Relaxed structures: amorphous Fe65B18Y17

A learned potential made each cell by melting and quenching, and DFT then relaxed it at 0 K.

A cell of the glass, with its volume free (B17Fe64Y17), relaxed in r2SCAN:
98
Lattice="11.0872 0 0 0 11.0872 0 0 0 11.0872" pbc="T T T"
Y 9.338 4.073 0.006
Fe 10.593 10.234 0.146
Y 4.967 10.985 0.38
Y 10.203 7.156 0.526
Fe 1.927 10.664 0.534
Fe 3.866 5.264 0.64
Fe 3.399 8.495 1.027
Y 8.347 0.968 1.074
B 2.085 4.236 1.15
B 5.696 8.604 1.287
Fe 3.658 2.875 1.499
Fe 1.27 2.283 1.593
Fe 0.145 4.433 1.832
Fe 2.011 6.287 1.827
B 2.905 0.875 1.873
Fe 9.264 9.441 2.146
Y 6.303 3.696 2.164
Fe 4.836 6.947 2.218
Fe 1.248 8.57 2.217
B 2.864 10.219 2.289
Fe 7.27 7.614 2.405
Fe 4.962 1.13 2.687
Fe 9.241 3.111 2.672
Fe 8.696 5.424 2.683
Fe 6.871 10.026 2.722
Y 0.348 0.095 2.879
Fe 10.938 6.404 3.037
B 9.194 7.44 2.975
Fe 4.585 9.292 3.087
B 2.733 2.005 3.156
B 0.12 2.72 3.194
B 3.112 7.591 3.151
Fe 1.894 4.017 3.435
Fe 3.775 5.451 3.659
Fe 6.314 6.006 3.89
B 8.393 8.674 3.906
Fe 7.152 1.216 3.987
Fe 3.198 0.198 4.095
Fe 10.523 8.634 4.054
B 5.415 11.005 4.234
Fe 10.583 4.332 4.331
Fe 2.316 9.196 4.255
Fe 8.851 10.606 4.395
Fe 9.761 1.723 4.478
Fe 6.498 8.423 4.635
Fe 1.466 2.07 4.828
Y 4.572 2.623 4.865
Fe 8.897 6.697 4.907
Fe 4.269 7.428 5.054
Y 1.381 6.746 5.173
Y 7.822 3.859 5.359
B 4.989 5.302 5.394
B 1.148 3.918 5.634
Fe 4.415 9.798 5.619
Fe 6.499 10.854 6.016
Fe 3.004 4.714 6.051
Fe 6.584 6.53 6.212
B 2.571 9.043 6.256
Y 0.32 10.614 6.252
Fe 10.701 2.487 6.369
Fe 8.603 0.894 6.506
Fe 10.744 4.884 6.645
B 5.689 8.468 6.606
Y 8.403 8.971 6.955
Fe 6.338 1.836 7.145
Fe 5.11 4.001 7.189
Fe 8.754 5.91 7.205
Fe 4.426 6.297 7.279
Fe 10.734 7.319 7.388
Y 3.486 0.581 7.469
Fe 3.867 8.505 7.714
Fe 1.977 6.112 7.925
Fe 1.583 8.726 8.131
Fe 5.655 9.944 8.295
Y 8.743 2.988 8.377
Y 1.403 3.182 8.394
Fe 6.775 5.129 8.372
Fe 6.236 7.519 8.448
Fe 7.386 0.445 8.75
Fe 10.594 5.512 8.946
Fe 9.792 0.254 8.963
Fe 3.813 4.957 9.159
Fe 8.533 6.818 9.228
Fe 10.447 8.909 9.181
B 0.749 7.172 9.331
Fe 1.058 10.957 9.297
Fe 3.184 9.809 9.691
Y 5.37 2.758 9.888
Fe 3.059 7.161 9.865
Fe 5.026 8.413 10.294
Fe 1.399 5.471 10.538
Fe 2.554 1.6 10.62
Y 7.76 9.268 10.591
B 2.837 3.736 10.655
Fe 1.306 8.602 10.702
Fe 0.001 1.536 10.794
B 1.025 3.447 10.985
Y 6.464 6.123 11.068

A cell of the glass, with its volume free (B19Fe66Y17), relaxed in r2SCAN:
102
Lattice="11.2208 0 0 0 11.2208 0 0 0 11.2208" pbc="T T T"
Y 0.55 1.885 0.05
Fe 2.391 7.151 0.21
Fe 9.389 11.14 0.449
B 7.397 0.506 0.582
Y 10.594 5.481 0.74
Fe 2.767 0.117 0.84
Fe 3.704 2.399 0.791
Fe 9.013 2.395 0.752
Fe 0.514 10.147 1.208
Fe 6.44 2.179 1.318
B 0.818 7.899 1.447
Fe 3.079 4.635 1.527
Fe 5.514 4.465 1.608
B 4.413 10.272 1.598
Fe 7.489 6.15 1.724
Y 4.985 7.463 1.821
Fe 6.501 10.334 1.768
Y 9.434 8.642 1.907
Fe 2.6 9.034 1.893
Fe 10.674 0.789 2.448
Fe 8.441 0.649 2.472
Fe 4.67 1.004 2.534
Fe 7.913 3.739 2.497
Fe 2.071 6.567 2.51
B 4.222 3.142 2.682
Fe 10.222 3.145 2.691
B 3.148 10.863 2.822
Y 1.899 2.04 3.044
B 5.841 3.16 3.225
Fe 9.054 5.924 3.417
Fe 0.706 8.163 3.484
Fe 4.643 9.631 3.631
Fe 6.656 5.35 3.772
B 3.072 7.89 3.809
Y 0.229 5.151 4.348
Y 7.328 8.632 4.287
Fe 2.23 9.753 4.298
Y 3.838 5.157 4.446
Y 6.815 0.873 4.462
Fe 9.96 1.882 4.647
Fe 3.736 0.317 4.753
Fe 4.539 2.52 4.85
B 6.405 3.517 4.788
Fe 8.477 3.771 4.924
Y 10.713 10.475 4.878
Fe 10.079 7.659 4.991
B 5.995 6.607 5.148
Fe 4.548 7.956 5.316
Fe 8.146 6.171 5.642
Y 1.833 7.232 6.221
Y 1.895 2.111 6.255
Fe 6.214 4.93 6.328
Fe 5.403 9.879 6.278
B 8.633 2.152 6.36
Fe 10.616 3.494 6.353
B 8.77 8.061 6.541
Fe 6.661 2.594 6.645
Fe 4.783 0.984 6.803
Fe 6.533 7.592 6.877
Fe 10.065 6.279 7.054
Fe 10.25 1.324 7.247
Y 2.69 10.193 7.174
Fe 8.631 4.145 7.293
Fe 1.191 4.727 7.324
Fe 4.545 3.476 7.442
Y 7.917 10.791 7.458
B 7.497 5.843 7.78
Fe 4.364 8.039 7.991
Y 10.829 9.041 7.981
B 8.187 2.16 8.139
B 6.261 9.049 8.188
B 10.54 4.59 8.273
Fe 5.207 5.794 8.415
Fe 8.202 7.833 8.539
Fe 0.438 2.824 8.605
Fe 0.641 0.398 8.656
Fe 5.951 1.553 8.727
Fe 6.873 3.956 8.836
Fe 5.067 10.506 8.81
Fe 0.269 6.334 9.086
Fe 2.232 7.872 9.169
Y 3.18 1.484 9.331
Fe 9.053 5.628 9.29
Fe 9.645 0.772 9.474
B 7.065 6.06 9.496
Fe 9.446 3.272 9.576
Y 2.76 4.852 9.769
Fe 5.999 7.907 9.781
B 9.887 7.332 10.02
B 4.09 7.219 10.056
Fe 1.88 10.13 10.166
Fe 7.544 1.795 10.268
Fe 9.303 9.291 10.258
Fe 7.057 10.107 10.362
B 11.042 10.522 10.37
Fe 5.305 3.246 10.455
Fe 5.531 5.745 10.844
Fe 0.337 8.334 10.76
Fe 4.086 9.342 10.804
Fe 7.973 7.258 10.953
Fe 5.234 0.456 11.194
Fe 7.624 4.402 11.192

A cell of the glass, with its volume free (B17Fe64Y17), relaxed in r2SCAN:
98
Lattice="11.1351 0 0 0 11.1351 0 0 0 11.1351" pbc="T T T"
Fe 3.805 5.164 0.057
Fe 10.264 10.243 0.073
Fe 0.57 0.958 0.359
Fe 7.938 10.746 0.569
Y 5.256 1.037 0.716
Fe 5.613 6.707 0.822
Y 10.465 3.499 1.149
B 9.666 0.762 1.327
Fe 7.533 8.298 1.329
Fe 2.582 0.483 1.433
Fe 7.931 1.976 1.466
Fe 5.132 8.878 1.511
Fe 4.928 3.801 1.607
Fe 2.268 4.196 1.597
Fe 0.8 6.088 1.825
B 3.348 2.432 1.965
Y 1.486 8.915 1.968
Y 7.753 5.267 2.131
Fe 9.414 9.726 2.212
Fe 0.101 0.195 2.514
Fe 10.103 7.454 2.607
Fe 1.446 2.206 2.9
Fe 3.82 10.165 2.938
Y 3.693 6.295 2.961
Fe 9.114 0.885 3.338
B 8.327 8.196 3.301
B 10.442 5.631 3.431
Fe 6.339 7.534 3.388
Y 6.736 10.467 3.388
B 1.974 0.246 3.473
Fe 3.891 1.214 3.531
Fe 1.001 4.503 3.662
Fe 3.285 3.459 3.818
Y 6.275 2.601 4.331
Fe 1.037 6.798 4.286
Fe 8.965 6.656 4.59
Fe 0.189 0.945 4.736
Y 9.378 3.476 4.745
Fe 4.366 8.658 4.724
B 2.297 1.4 4.869
Fe 6.874 5.621 4.938
Y 10.543 9.333 4.855
Fe 2.358 10.218 4.998
B 2.534 4.844 5.102
B 5.234 6.808 5.065
B 2.328 8.246 5.085
Fe 4.693 4.735 5.446
Fe 1.087 3.091 5.576
Fe 10.854 5.593 5.77
Fe 9.076 0.631 5.855
Fe 3.311 6.643 5.925
Fe 3.381 2.828 6.119
Y 7.097 8.554 6.068
Y 4.609 0.149 6.24
B 10.64 1.985 6.373
B 6.717 4.305 6.479
Fe 1.096 7.629 6.73
Fe 8.492 5.445 6.888
Fe 9.64 7.62 6.883
Fe 1.744 5.004 7.006
Fe 5.752 6.284 7.13
Fe 3.179 8.946 7.061
Y 1.399 0.448 7.288
Fe 5.424 2.929 7.279
Fe 7.088 0.947 7.361
Fe 10.728 3.726 7.617
Fe 8.09 3.089 7.827
Fe 4.006 4.764 7.974
Fe 9.79 1.458 8.097
Fe 10.852 6.292 8.173
Fe 2.892 6.883 8.349
Fe 2.765 2.776 8.492
Fe 7.801 7.091 8.475
Y 9.104 10.004 8.49
Fe 6.599 4.701 8.733
B 3.565 10.246 8.826
Fe 4.671 1.073 8.961
B 6.401 2.475 8.954
B 3.652 8.597 9.192
Fe 9.153 5.005 9.287
Y 1.148 8.995 9.436
Fe 0.52 2.35 9.547
B 9.608 3.084 9.451
Fe 5.069 6.416 9.524
B 11.072 0.303 9.578
Fe 7.289 0.913 9.784
Y 6.078 9.222 9.79
Fe 2.407 0.585 9.905
Fe 4.785 3.38 9.923
Y 1.357 5.119 9.968
Fe 9.449 1.357 10.514
Fe 7.609 3.347 10.579
Fe 7.411 6.13 10.553
Y 9.819 7.387 10.913
B 5.946 4.764 11.04
Fe 3.398 7.55 11.037
Fe 3.564 9.906 11.046
Fe 2.597 2.57 11.11

A cell of the glass, with its volume free (B19Fe66Y17), relaxed in r2SCAN:
102
Lattice="11.1912 0 0 0 11.1912 0 0 0 11.1912" pbc="T T T"
Fe 10.171 2.909 0.006
Fe 3.822 2.976 0.16
Fe 1.282 7.325 0.417
Fe 6.835 0.116 0.51
Fe 4.841 8.777 0.808
Fe 2.027 0.379 0.88
Fe 1.421 2.989 0.856
Fe 8.944 5 0.901
B 6.673 7.898 0.922
Fe 8.535 8.608 0.913
B 5.229 1.734 1.14
Fe 2.544 9.245 1.312
Fe 9.326 10.773 1.33
B 7.645 6.572 1.352
Fe 10.196 7.014 1.711
Fe 11.075 1.287 1.786
Fe 3.302 6.741 1.807
Fe 0.112 9.457 1.764
Fe 4.67 11.003 1.756
B 2.93 4.127 1.859
Fe 5.055 3.74 2.138
Y 8.365 2.196 2.21
Fe 10.71 3.901 2.243
Fe 1.21 5.524 2.256
Fe 3.318 1.73 2.413
B 1.242 7.776 2.41
Fe 5.743 6.94 2.45
Fe 7.122 4.936 2.579
B 9.39 8.942 2.718
B 2.949 10.73 2.723
Y 6.873 9.854 2.992
Fe 5.827 1.475 3.141
Fe 4.138 8.886 3.12
Fe 8.13 7.206 3.317
Fe 1.575 3.054 3.356
Fe 1.278 0.442 3.499
Fe 9.225 4.9 3.714
B 4.185 6.852 3.737
Fe 10.104 10.684 3.652
Fe 3.044 4.918 3.809
Fe 1.728 9.409 3.899
Fe 2.16 7.09 4.08
Fe 4.268 2.877 4.388
Fe 6.963 3.282 4.431
Fe 5.462 5.269 4.442
Fe 4.23 0.014 4.467
B 2.579 1.623 4.612
Y 10.732 7.592 4.583
Fe 7.667 0.894 4.709
Fe 0.371 4.736 4.726
Fe 5.919 7.691 4.759
Y 10.677 1.961 5.107
B 0.263 10.332 5.166
B 5.803 1.746 5.331
B 3.665 6.357 5.271
Fe 3.677 8.568 5.371
Fe 2.206 3.307 5.828
B 3.825 4.724 5.803
Y 8.192 9.324 5.782
B 5.482 9.471 5.764
Fe 2.064 11.108 5.814
Y 7.972 5.73 6.078
Fe 1.919 5.731 6.318
Fe 3.86 1.533 6.408
Fe 5.453 3.637 6.384
Fe 6.039 0.106 6.533
B 10.934 5.663 6.558
Y 8.012 2.245 7.177
Y 1.588 8.572 7.199
Fe 3.944 10.269 7.19
Fe 0.31 3.745 7.28
Y 4.904 6.665 7.371
Fe 10.249 7.329 7.483
Y 10.221 10.691 7.703
Fe 6.077 9.296 7.869
Fe 5.477 1.872 8.109
Fe 6.382 4.294 8.329
Fe 8.147 7.94 8.314
Y 1.837 1.072 8.49
Y 3.419 3.988 8.494
Fe 0.717 5.775 8.53
B 7.031 6.173 8.786
Fe 10.376 2.12 8.875
Y 9.334 4.898 9.032
Fe 7.358 10.995 8.971
B 6.305 7.65 9.194
Fe 2.531 6.882 9.453
Fe 4.336 8.521 9.479
Fe 0.913 3.573 9.76
Y 4.505 0.083 10.121
Y 10.469 8.353 10.129
Fe 2.011 9.516 10.196
Fe 8.979 0.909 10.425
Fe 7.995 6.913 10.537
Fe 6.673 9.149 10.456
Y 6.888 2.874 10.574
Fe 0.047 0.322 10.72
B 8.431 10.16 10.708
Y 5.337 5.905 10.936
B 3.253 7.805 11.099
Fe 2.494 5.096 11.153
Fe 0.013 5.287 11.183
